Relaxed structures: Pm-3m TaIr3(100) on Fddd TiSi2(111)

6 cells of TaIr3(100) on 4 of TiSi2(111), with [010] along [2-1-1]; the film is strained by +1.9% and −2.6% in the plane and +0.4% along its normal. The learned potential PET-MAD placed the film on the substrate, for up to three pairs of terminations. DFT then relaxed up to 6 Å on each side of the interface, with the rest of the substrate held and the rest of the film rigid, and the same atoms of each slab alone.

The interface (54 Ir, 64 Si, 18 Ta and 32 Ti atoms), relaxed in r2SCAN+rVV10:
168
Lattice="5.956 4.729 0 -7.1139 9.4581 0 0 0 38.4" pbc="T T F"
Si -1.162 3.969 6.684
Si 3.594 3.969 6.684
Si -4.719 8.698 6.684
Si 0.037 8.698 6.684
Si 0.135 2.034 7.262
Si -3.422 6.763 7.262
Si 1.334 6.763 7.262
Si -2.223 11.492 7.262
Ti 1.261 4.309 7.607
Ti -2.296 9.039 7.607
Ti 2.461 9.038 7.607
Ti -1.096 13.767 7.607
Ti -1.121 6.267 8.407
Ti 3.636 6.267 8.407
Ti -4.678 10.996 8.407
Ti 0.079 10.996 8.407
Si -1.075 3.755 9.018
Si 3.681 3.755 9.018
Si -4.632 8.484 9.018
Si 0.124 8.484 9.018
Si 0.089 0.939 9.749
Si -3.468 5.668 9.749
Si 1.288 5.668 9.749
Si -2.269 10.397 9.749
Si 1.218 3.168 10.021
Si -2.339 7.897 10.021
Si 2.418 7.897 10.021
Si -1.139 12.626 10.021
Si -1.183 5.144 10.995
Si 3.574 5.143 10.995
Si -4.74 9.873 10.995
Si 0.017 9.872 10.995
Ti -1.125 2.582 11.305
Ti -4.682 7.311 11.305
Ti 0.074 7.311 11.305
Ti -3.483 12.04 11.305
Ti 1.241 4.511 12.212
Ti -2.316 9.24 12.212
Ti 2.441 9.24 12.212
Ti -1.116 13.969 12.212
Si 1.262 1.989 12.536
Si -2.295 6.718 12.536
Si 2.461 6.718 12.536
Si -1.096 11.447 12.536
Si -1.116 3.903 13.465
Si 3.64 3.903 13.465
Si -4.673 8.632 13.465
Si 0.083 8.632 13.465
Si 0.021 6.131 13.746
Si 4.777 6.131 13.746
Si -3.536 10.86 13.746
Si 1.22 10.86 13.746
Si 1.2 3.315 14.675
Si -2.357 8.044 14.675
Si 2.399 8.044 14.675
Si -1.158 12.773 14.675
Ti -2.337 5.522 14.999
Ti 2.42 5.522 14.999
Ti -5.894 10.251 14.999
Ti -1.137 10.251 14.999
Ti -1.15 2.679 15.935
Ti 0.058 7.424 15.929
Ti -4.733 7.457 15.945
Ti -3.542 12.186 15.954
Si 0.071 4.884 16.221
Si 1.239 9.668 16.208
Si 4.809 4.881 16.263
Si -3.509 9.679 16.266
Si -2.299 6.883 17.12
Si 2.475 6.821 17.192
Si -1.134 11.614 17.177
Si 1.295 2.114 17.258
Si -2.424 4.365 17.31
Si -1.22 9.101 17.32
Si 2.407 4.344 17.605
Si -5.948 9.055 17.558
Si -0.987 1.437 18.327
Si -0.028 6.196 18.285
Si 1.131 10.94 18.33
Si -3.549 10.979 18.421
Ti -3.616 8.436 18.647
Ti 1.171 8.414 18.662
Ti 0.042 3.745 18.82
Ti -2.281 13.14 18.893
Ti -2.503 5.688 19.445
Si -2.274 3.079 19.534
Ti -1.069 10.327 19.492
Si -1.389 7.961 19.622
Ti 2.23 5.723 19.786
Ti -5.764 10.251 19.853
Si 0.129 12.2 20.502
Si 1.943 3.255 20.569
Si 4.792 5.662 20.712
Si -0.375 6.173 20.682
Si -3.055 9.731 20.766
Si 2.237 8.908 20.933
Ir 0.333 2.136 22.075
Ir 3.289 4.486 22.089
Ir 3.595 7.258 22.05
Ir 0.881 7.574 22.106
Ir -1.74 8.042 22.086
Ir -4.446 8.468 22.086
Ir -1.449 10.864 22.091
Ir -1.142 13.569 22.066
Ir 0.661 4.811 22.163
Ir -2.047 5.297 22.152
Ir 1.183 10.5 22.152
Ir -4.152 11.224 22.166
Ta -0.889 3.703 24.017
Ta 2.108 6.07 23.979
Ta -3.245 6.873 23.976
Ta -0.287 9.245 23.956
Ta -5.63 10.023 23.971
Ta -2.628 12.387 24.015
Ir 1.803 3.317 24.093
Ir 4.78 5.686 24.051
Ir -0.57 6.46 24.089
Ir 2.401 8.825 24.062
Ir -2.933 9.633 24.051
Ir 0.015 12.03 24.081
Ir 0.308 2.137 26.02
Ir 3.291 4.501 26.015
Ir 0.611 4.902 26.011
Ir -2.068 5.286 26.012
Ir 3.59 7.257 26.005
Ir 0.919 7.653 26.015
Ir -1.755 8.049 26.002
Ir -4.43 8.454 26.015
Ir 1.219 10.418 25.999
Ir -1.455 10.808 26.013
Ir -4.125 11.198 26.009
Ir -1.153 13.575 26.018
Ta -0.876 3.717 27.911
Ta 2.102 6.082 27.911
Ta -3.247 6.87 27.911
Ta -0.269 9.235 27.911
Ta -5.619 10.023 27.911
Ta -2.641 12.387 27.911
Ir 1.798 3.32 27.957
Ir 4.776 5.684 27.957
Ir -0.573 6.472 27.957
Ir 2.405 8.837 27.957
Ir -2.944 9.625 27.957
Ir 0.034 11.99 27.957
Ir 0.31 2.138 29.926
Ir 3.288 4.502 29.926
Ir 0.612 4.898 29.916
Ir -2.061 5.29 29.926
Ir 3.59 7.262 29.916
Ir 0.917 7.655 29.926
Ir -1.759 8.05 29.916
Ir -4.432 8.443 29.926
Ir 1.219 10.415 29.916
Ir -1.454 10.808 29.926
Ir -4.13 11.203 29.916
Ir -1.152 13.568 29.916
Ir 1.798 3.319 31.814
Ta -0.874 3.718 31.812
Ir 4.775 5.683 31.814
Ta 2.104 6.082 31.812
Ir -0.574 6.472 31.814
Ta -3.245 6.87 31.812
Ir 2.404 8.836 31.814
Ta -0.267 9.235 31.812
Ir -2.945 9.624 31.814
Ta -5.616 10.023 31.812
Ir 0.033 11.989 31.814
Ta -2.638 12.388 31.812

The strained slab of Pm-3m TaIr3(100) alone (54 Ir and 18 Ta atoms), relaxed in r2SCAN+rVV10:
72
Lattice="5.956 4.729 0 -7.1139 9.4581 0 0 0 23.04" pbc="T T F"
Ir 0.323 2.149 6.709
Ir 3.301 4.514 6.709
Ir 0.626 4.907 6.714
Ir -2.048 5.302 6.709
Ir 3.604 7.272 6.714
Ir 0.93 7.666 6.709
Ir -1.745 8.06 6.714
Ir -4.42 8.455 6.709
Ir 1.233 10.425 6.714
Ir -1.442 10.819 6.709
Ir -4.116 11.213 6.714
Ir -1.138 13.577 6.714
Ta -0.863 3.726 8.473
Ta 2.115 6.09 8.473
Ta -3.234 6.878 8.473
Ta -0.256 9.243 8.473
Ta -5.605 10.031 8.473
Ta -2.627 12.396 8.473
Ir 1.812 3.331 8.588
Ir 4.79 5.696 8.588
Ir -0.559 6.484 8.588
Ir 2.419 8.849 8.588
Ir -2.931 9.637 8.588
Ir 0.047 12.001 8.588
Ir 0.323 2.149 10.53
Ir 3.301 4.513 10.53
Ir 0.626 4.907 10.526
Ir -2.048 5.302 10.53
Ir 3.604 7.272 10.526
Ir 0.93 7.666 10.53
Ir -1.745 8.06 10.526
Ir -4.42 8.454 10.53
Ir 1.233 10.425 10.526
Ir -1.442 10.819 10.53
Ir -4.116 11.213 10.526
Ir -1.138 13.577 10.526
Ta -0.862 3.727 12.427
Ta 2.116 6.092 12.427
Ta -3.234 6.88 12.427
Ta -0.256 9.244 12.427
Ta -5.605 10.033 12.427
Ta -2.627 12.397 12.427
Ir 1.812 3.33 12.473
Ir 4.79 5.694 12.473
Ir -0.559 6.482 12.473
Ir 2.419 8.847 12.473
Ir -2.931 9.635 12.473
Ir 0.047 11.999 12.473
Ir 0.324 2.147 14.442
Ir 3.302 4.512 14.442
Ir 0.626 4.908 14.431
Ir -2.047 5.3 14.442
Ir 3.604 7.272 14.431
Ir 0.931 7.665 14.442
Ir -1.745 8.06 14.431
Ir -4.419 8.453 14.442
Ir 1.233 10.425 14.431
Ir -1.441 10.818 14.442
Ir -4.117 11.213 14.431
Ir -1.139 13.577 14.431
Ir 1.811 3.329 16.329
Ta -0.86 3.727 16.328
Ir 4.789 5.693 16.329
Ta 2.118 6.092 16.328
Ir -0.56 6.481 16.329
Ta -3.232 6.88 16.328
Ir 2.418 8.846 16.329
Ta -0.254 9.245 16.328
Ir -2.932 9.634 16.329
Ta -5.603 10.033 16.328
Ir 0.046 11.999 16.329
Ta -2.625 12.398 16.328

The interface (54 Ir, 64 Si, 18 Ta and 32 Ti atoms), relaxed in r2SCAN+rVV10:
168
Lattice="5.956 4.729 0 -7.1139 9.4581 0 0 0 38.4" pbc="T T F"
Si -1.162 3.969 6.623
Si 3.594 3.969 6.623
Si -4.719 8.698 6.623
Si 0.037 8.698 6.623
Si 0.135 2.034 7.202
Si -3.422 6.763 7.202
Si 1.334 6.763 7.202
Si -2.223 11.492 7.202
Ti 1.261 4.309 7.546
Ti -2.296 9.039 7.546
Ti 2.461 9.038 7.546
Ti -1.096 13.767 7.546
Ti -1.121 6.267 8.347
Ti 3.636 6.267 8.347
Ti -4.678 10.996 8.347
Ti 0.079 10.996 8.347
Si -1.075 3.755 8.958
Si 3.681 3.755 8.958
Si -4.632 8.484 8.958
Si 0.124 8.484 8.958
Si 0.089 0.939 9.688
Si -3.468 5.668 9.688
Si 1.288 5.668 9.688
Si -2.269 10.397 9.688
Si 1.218 3.168 9.96
Si -2.339 7.897 9.96
Si 2.418 7.897 9.96
Si -1.139 12.626 9.96
Si -1.183 5.144 10.935
Si 3.574 5.143 10.935
Si -4.74 9.873 10.935
Si 0.017 9.872 10.935
Ti -1.125 2.582 11.245
Ti -4.682 7.311 11.245
Ti 0.074 7.311 11.245
Ti -3.483 12.04 11.245
Ti 1.241 4.511 12.151
Ti -2.316 9.24 12.151
Ti 2.441 9.24 12.151
Ti -1.116 13.969 12.151
Si 1.262 1.989 12.475
Si -2.295 6.718 12.475
Si 2.461 6.718 12.475
Si -1.096 11.447 12.475
Si -1.116 3.903 13.404
Si 3.64 3.903 13.404
Si -4.673 8.632 13.404
Si 0.083 8.632 13.404
Si 0.021 6.131 13.685
Si 4.777 6.131 13.685
Si -3.536 10.86 13.685
Si 1.22 10.86 13.685
Si 1.2 3.315 14.614
Si -2.357 8.044 14.614
Si 2.399 8.044 14.614
Si -1.158 12.773 14.614
Ti -2.337 5.522 14.938
Ti 2.42 5.522 14.938
Ti -5.894 10.251 14.938
Ti -1.137 10.251 14.938
Ti -1.14 2.679 15.867
Ti -4.752 7.477 15.885
Ti 0.055 7.47 15.858
Ti -3.537 12.169 15.897
Si 0.073 4.903 16.135
Si 4.822 4.873 16.195
Si -3.474 9.644 16.237
Si 1.248 9.705 16.176
Si -2.328 6.955 17.026
Si 2.443 6.836 17.099
Si 1.264 2.086 17.153
Si -2.416 4.337 17.224
Si -1.14 11.578 17.2
Si -1.168 9.095 17.414
Si 2.387 4.363 17.472
Si -5.944 9.048 17.532
Si -0.041 6.238 18.145
Si 4.801 6.213 18.238
Si 1.164 11.013 18.298
Si -3.606 11.068 18.325
Ti -0.004 3.715 18.612
Ti 1.176 8.443 18.563
Ti -3.535 8.485 18.737
Ti -2.316 13.222 18.915
Ti -2.431 5.733 19.245
Si -2.38 3.266 19.667
Ti 2.249 5.776 19.66
Ti -0.891 10.207 19.694
Ti -5.885 10.377 19.76
Si -1.247 7.772 19.992
Si 2.293 3.259 20.087
Si 0.014 12.496 20.293
Si -0.265 5.501 20.359
Si 4.704 6.009 20.591
Si -3.219 10.246 20.595
Si 1.948 9.414 20.72
Ir 3.367 7.667 22.101
Ir -1.989 8.636 22.131
Ta 0.161 2.716 22.247
Ir 5.802 4.616 22.16
Ta -2.175 5.833 22.239
Ir 0.976 10.909 22.207
Ir -4.341 11.606 22.209
Ta 3.077 4.814 22.259
Ta 0.603 8.009 22.26
Ta -4.649 8.854 22.297
Ta -1.633 11.416 22.265
Ir 0.481 5.357 22.415
Ir 1.286 1.035 24.138
Ir -1.103 4.164 24.123
Ir 4.589 6.155 24.099
Ir -3.423 7.332 24.108
Ir 2.199 9.292 24.067
Ir -0.476 9.704 24.117
Ir -3.135 10.103 24.149
Ir 1.618 3.752 24.199
Ir 1.942 6.576 24.178
Ir -0.777 6.959 24.206
Ir -0.162 12.48 24.194
Ir -2.836 12.852 24.166
Ir 5.766 4.587 26.113
Ir 0.415 5.368 26.116
Ir 3.406 7.742 26.11
Ta 0.735 8.138 26.145
Ir -1.954 8.525 26.112
Ir 1.028 10.881 26.092
Ir -4.32 11.668 26.127
Ta 0.108 2.6 26.158
Ta 3.098 4.987 26.157
Ta -2.269 5.755 26.157
Ta -4.621 8.928 26.155
Ta -1.652 11.268 26.161
Ir 1.302 1.035 28.062
Ir 4.28 3.399 28.062
Ir 1.605 3.793 28.054
Ir -1.069 4.187 28.062
Ir 4.583 6.158 28.054
Ir 1.909 6.552 28.062
Ir -0.766 6.946 28.054
Ir -3.44 7.34 28.062
Ir 2.212 9.31 28.054
Ir -0.462 9.704 28.062
Ir -3.138 10.098 28.054
Ir -0.16 12.463 28.054
Ir 2.791 2.215 30.034
Ir 5.769 4.579 30.034
Ir 0.42 5.367 30.034
Ir 3.398 7.732 30.034
Ir -1.951 8.52 30.034
Ir 1.027 10.885 30.034
Ta 0.117 2.611 30.074
Ta 3.095 4.976 30.074
Ta -2.254 5.764 30.074
Ta 0.724 8.128 30.074
Ta -4.625 8.917 30.074
Ta -1.647 11.281 30.074
Ir 1.609 3.792 31.861
Ir -1.066 4.184 31.878
Ir 4.587 6.157 31.861
Ir 1.912 6.549 31.878
Ir -0.762 6.945 31.861
Ir -3.438 7.337 31.878
Ir 2.216 9.309 31.861
Ir -0.46 9.701 31.878
Ir -3.134 10.098 31.861
Ir -5.809 10.489 31.878
Ir -0.156 12.462 31.861
Ir -2.831 12.854 31.878

The strained slab of Pm-3m TaIr3(100) alone (54 Ir and 18 Ta atoms), relaxed in r2SCAN+rVV10:
72
Lattice="5.956 4.729 0 -7.1139 9.4581 0 0 0 23.04" pbc="T T F"
Ir 2.775 2.312 6.726
Ta 0.1 2.706 6.714
Ir 5.753 4.676 6.726
Ta 3.078 5.071 6.714
Ir 0.404 5.464 6.726
Ta -2.271 5.859 6.714
Ir 3.382 7.829 6.726
Ta 0.707 8.224 6.714
Ir -1.968 8.617 6.726
Ta -4.642 9.012 6.714
Ir 1.01 10.981 6.726
Ta -1.664 11.376 6.714
Ir 1.286 1.13 8.595
Ir 4.264 3.494 8.595
Ir 1.589 3.888 8.621
Ir -1.086 4.282 8.595
Ir 4.567 6.253 8.621
Ir 1.892 6.647 8.595
Ir -0.782 7.041 8.621
Ir -3.457 7.435 8.595
Ir 2.196 9.405 8.621
Ir -0.479 9.8 8.595
Ir -3.153 10.194 8.621
Ir -0.175 12.558 8.621
Ir 2.775 2.312 10.572
Ta 0.1 2.706 10.6
Ir 5.753 4.676 10.572
Ta 3.078 5.071 10.6
Ir 0.403 5.465 10.572
Ta -2.271 5.859 10.6
Ir 3.381 7.829 10.572
Ta 0.707 8.224 10.6
Ir -1.968 8.617 10.572
Ta -4.643 9.012 10.6
Ir 1.01 10.982 10.572
Ta -1.665 11.376 10.6
Ir 1.286 1.13 12.513
Ir 4.264 3.494 12.513
Ir 1.589 3.888 12.505
Ir -1.085 4.282 12.513
Ir 4.567 6.253 12.505
Ir 1.893 6.647 12.513
Ir -0.783 7.041 12.505
Ir -3.457 7.435 12.513
Ir 2.195 9.405 12.505
Ir -0.479 9.8 12.513
Ir -3.154 10.194 12.505
Ir -0.176 12.558 12.505
Ir 2.775 2.31 14.485
Ta 0.101 2.707 14.525
Ir 5.753 4.675 14.485
Ta 3.079 5.071 14.525
Ir 0.404 5.463 14.485
Ta -2.27 5.859 14.525
Ir 3.382 7.827 14.485
Ta 0.708 8.224 14.525
Ir -1.968 8.615 14.485
Ta -4.642 9.012 14.525
Ir 1.01 10.98 14.485
Ta -1.664 11.376 14.525
Ir 1.289 1.126 16.329
Ir 4.267 3.491 16.329
Ir 1.593 3.887 16.313
Ir -1.083 4.279 16.329
Ir 4.571 6.252 16.313
Ir 1.895 6.644 16.329
Ir -0.779 7.04 16.313
Ir -3.454 7.432 16.329
Ir 2.199 9.405 16.313
Ir -0.476 9.796 16.329
Ir -3.15 10.193 16.313
Ir -0.172 12.557 16.313
